Relaxed surfaces of BiNa3O4 (P2/c)

Miller indices refer to the conventional cell with roughly a = 5.8 Å, b = 6.6 Å, c = 5.6 Å, beta = 109.8°. A slab's termination, or an adsorbate's site, needn't be the most stable one. Unless it was free, the lattice is the bulk crystal's, which may come from another functional.

A (10-1) slab (6 Bi, 18 Na and 24 O atoms), relaxed in r2SCAN+rVV10:
48
Lattice="6.5663 0 0 0 6.6338 0 0 0 26.8299" pbc="T T F"
O 4.354 0.587 7.356
O 0.611 4.384 7.386
Na 5.731 2.482 7.505
Na 2.528 2.569 7.492
Na 2.476 5.786 7.49
O 4.221 4.263 7.655
Bi 5.681 5.724 7.676
O 0.73 0.683 7.78
O 2.299 2.318 9.797
O 5.849 5.923 9.773
Bi 0.8 0.92 9.901
Na 4.073 0.854 9.908
Na 4.04 3.953 9.921
Na 0.792 4.101 9.898
O 5.858 2.304 9.979
O 2.288 5.957 10.089
O 0.858 0.683 12.059
Na 2.356 2.529 12.249
Na 5.644 2.642 12.245
O 3.853 4.325 12.179
Bi 2.355 5.721 12.246
Na 5.639 5.772 12.235
O 0.856 4.326 12.319
O 3.858 0.675 12.425
O 2.42 5.959 14.405
O 5.423 2.308 14.511
Na 0.64 0.861 14.595
Bi 3.924 0.913 14.584
Na 0.635 3.992 14.584
Na 3.923 4.105 14.581
O 2.426 2.309 14.651
O 5.421 5.951 14.771
O 3.99 0.677 16.741
Na 5.487 2.532 16.932
Na 2.239 2.68 16.909
O 0.421 4.329 16.851
Bi 5.479 5.714 16.929
Na 2.205 5.78 16.922
O 3.98 4.316 17.033
O 0.429 0.711 17.057
O 5.549 5.951 19.05
Bi 0.598 0.91 19.154
O 2.057 2.371 19.175
Na 3.802 0.848 19.34
Na 3.751 4.064 19.338
Na 0.548 4.152 19.325
O 5.668 2.25 19.444
O 1.925 6.046 19.474

A (011) slab (6 Bi, 18 Na and 24 O atoms), relaxed in r2SCAN+rVV10:
48
Lattice="5.7879 0 0 1.9002 8.4858 0 0 0 26.3976" pbc="T T F"
Na 6.099 2.715 7.445
O 1.054 0.442 7.473
Na 4.096 6.913 7.464
O 5.233 4.91 7.733
O 4.339 1.688 8.565
Na 3.435 3.889 8.606
O 2.158 6.318 8.649
Bi 7.262 8.411 8.731
Bi 6.259 5.274 9.439
O 5.5 7.379 9.384
Na 2.367 1.174 9.537
O 1.4 3.437 9.465
O 0.457 0.251 10.519
Na 5.309 2.386 10.627
O 4.56 4.638 10.69
Na 3.342 6.653 10.66
O 6.993 5.696 11.47
Na 2.387 3.652 11.605
Na 6.234 7.983 11.698
O 3.411 1.631 11.916
Na 1.458 0.648 12.591
Bi 5.316 5.066 12.704
O 4.376 6.886 12.665
O 6.065 3.011 12.782
O 3.611 4.061 13.616
O 5.3 0.187 13.733
Bi 4.359 2.006 13.693
Na 2.43 6.425 13.807
O 6.265 5.441 14.481
Na 5.342 7.574 14.7
Na 1.501 3.42 14.792
O 2.683 1.376 14.928
Na 0.546 0.419 15.738
O 5.116 2.435 15.708
Na 4.367 4.686 15.77
O 3.431 6.821 15.878
O 2.488 3.635 16.932
Na 1.521 5.898 16.86
Bi 3.417 1.798 16.958
O 6.076 8.179 17.014
O 1.729 0.754 17.749
Bi 4.314 7.147 17.667
Na 6.241 3.183 17.792
O 5.337 5.384 17.833
O 4.443 2.162 18.665
Na 5.58 0.16 18.933
O 2.833 6.63 18.925
Na 3.577 4.357 18.953

A (010) slab (4 Bi, 12 Na and 16 O atoms), relaxed in r2SCAN+rVV10:
32
Lattice="5.6225 0 0 -1.9561 5.4473 0 0 0 26.7462" pbc="T T F"
Na 1.406 0 7.539
Na 3.239 2.724 7.716
O 5.012 1.284 7.763
O 1.466 4.164 7.763
Bi 4.217 0 9.112
Na 0.428 2.724 9.173
O 2.378 1.166 9.355
O -1.523 4.282 9.355
O 5.206 1.133 10.731
O 1.272 4.314 10.731
Na 3.239 2.724 10.932
Bi 1.406 0 10.962
O 2.182 1.285 12.357
O -1.327 4.162 12.357
Na 4.217 0 12.585
Na 0.428 2.724 12.69
Na 3.239 2.724 14.056
Na 1.406 0 14.161
O 4.994 1.285 14.39
O 1.484 4.162 14.39
Bi 4.217 0 15.784
Na 0.428 2.724 15.814
O 2.394 1.133 16.015
O -1.539 4.314 16.015
O 5.189 1.166 17.391
O 1.288 4.282 17.391
Bi 1.406 0 17.634
Na 3.239 2.724 17.574
O 2.2 1.284 18.984
Na 0.428 2.724 19.03
O -1.345 4.164 18.984
Na 4.217 0 19.207

A (021) slab (8 Bi, 24 Na and 32 O atoms), relaxed in r2SCAN+rVV10:
64
Lattice="5.7879 0 0 -1.9875 12.4905 0 0 0 27.0044" pbc="T T F"
O 3.096 0.056 7.467
Na -0.825 11.536 7.715
Na 2.14 2.039 7.831
O 0.991 3.831 8.527
O 3.17 10.499 8.58
O 0.146 0.987 8.699
Bi 2.226 12.223 9.09
Na 1.407 9.171 9.234
Na 0.318 5.872 9.278
Bi 5.304 2.899 9.535
O 3.532 1.751 9.836
O 4.308 4.631 9.988
O 0.579 11.155 10.105
O -0.365 7.884 10.16
Na -1.5 9.919 10.517
Na 1.355 0.572 10.732
Na 2.345 3.793 10.716
Na 3.506 6.692 10.756
O 3.039 11.933 11.158
O 0.429 2.602 11.313
O 1.445 5.937 11.428
O 2.202 8.913 11.459
Bi 0.519 7.675 12.003
Bi 1.411 10.914 12.1
Na 4.309 1.498 12.172
Na -0.486 4.568 12.153
O -0.267 9.609 12.608
O 2.446 0.135 12.702
O 4.573 6.694 12.928
O 3.42 3.445 13.114
Na 1.477 2.26 13.38
Na 2.375 5.419 13.509
Na 3.413 8.674 13.496
Na -1.477 11.833 13.625
O 2.367 10.648 13.89
O 1.214 7.399 14.076
O 5.33 1.467 14.303
O 0.267 4.484 14.396
Na 3.466 0.104 14.832
Bi 4.377 3.179 14.905
Na 0.486 9.525 14.851
Bi -0.519 6.418 15.001
O 3.586 5.18 15.545
O 4.343 8.156 15.577
O -0.429 11.491 15.691
O 2.749 2.16 15.846
Na 2.282 7.401 16.248
Na 0.632 1.03 16.272
Na 3.443 10.3 16.288
Na 1.5 4.173 16.488
O 0.365 6.209 16.845
O 5.209 2.938 16.899
O 1.48 9.462 17.017
O 2.256 12.342 17.169
Bi 0.484 11.194 17.47
Na -0.318 8.221 17.727
Na 4.381 4.922 17.77
Bi 3.562 1.87 17.914
O 1.842 0.616 18.305
O 2.618 3.594 18.425
O -0.991 10.262 18.477
Na 3.648 12.054 19.173
Na 0.825 2.557 19.289
O 4.68 1.547 19.537

A (10-1) slab (10 Bi, 30 Na and 40 O atoms), relaxed in r2SCAN+rVV10 with the first 32 atoms held:
80
Lattice="6.5663 0 0 0 6.6338 0 0 0 36.1587" pbc="T T F"
O 2.42 5.957 14.407
O 5.427 2.311 14.511
Na 0.641 0.858 14.581
Bi 3.924 0.917 14.581
Na 0.641 3.988 14.581
Na 3.924 4.107 14.581
O 2.421 2.311 14.651
O 5.428 5.957 14.755
O 3.99 0.677 16.739
O 0.431 4.323 16.843
Na 5.494 2.527 16.913
Na 2.211 2.646 16.913
Bi 5.494 5.717 16.913
Na 2.211 5.776 16.913
O 3.991 4.323 16.983
O 0.432 0.677 17.088
O 5.56 5.957 19.071
Bi 0.497 0.917 19.245
Na 3.78 0.858 19.245
O 2 2.311 19.176
Na 3.78 3.988 19.245
Na 0.497 4.107 19.245
O 5.561 2.311 19.315
O 2.001 5.957 19.42
O 0.563 0.677 21.403
O 3.57 4.323 21.508
Na 2.067 2.527 21.578
Na 5.35 2.646 21.578
O 0.564 4.323 21.647
Bi 2.067 5.717 21.578
Na 5.35 5.776 21.578
O 3.571 0.677 21.752
O 4.352 0.588 7.357
O 0.61 4.385 7.385
Na 5.732 2.482 7.506
Na 2.528 2.569 7.492
Na 2.476 5.785 7.491
O 4.221 4.264 7.656
Bi 5.68 5.725 7.677
O 0.729 0.683 7.78
O 2.3 2.317 9.796
O 5.85 5.922 9.773
Bi 0.801 0.919 9.901
Na 4.075 0.853 9.91
Na 4.042 3.953 9.921
Na 0.793 4.1 9.897
O 5.86 2.303 9.979
O 2.29 5.956 10.089
O 0.86 0.682 12.059
Na 2.357 2.529 12.245
Na 5.645 2.642 12.245
O 3.854 4.324 12.178
Bi 2.356 5.719 12.247
Na 5.64 5.773 12.237
O 0.857 4.325 12.317
O 3.857 0.676 12.424
O 2.134 5.957 23.734
O 5.134 2.309 23.841
Na 0.352 0.861 23.922
Bi 3.635 0.915 23.912
Na 0.346 3.991 23.914
Na 3.635 4.105 23.913
O 2.137 2.31 23.981
O 5.132 5.951 24.1
O 3.701 0.678 26.069
Na 1.949 2.681 26.238
O 0.131 4.331 26.18
Na 1.916 5.781 26.249
Na 5.198 2.533 26.262
Bi 5.19 5.715 26.258
O 0.141 0.712 26.385
O 3.691 4.317 26.363
O 5.262 5.951 28.378
Bi 0.311 0.909 28.482
O 1.77 2.37 28.503
Na 3.516 0.849 28.668
Na 3.463 4.065 28.667
Na 0.259 4.152 28.653
O 5.382 2.249 28.773
O 1.639 6.046 28.801
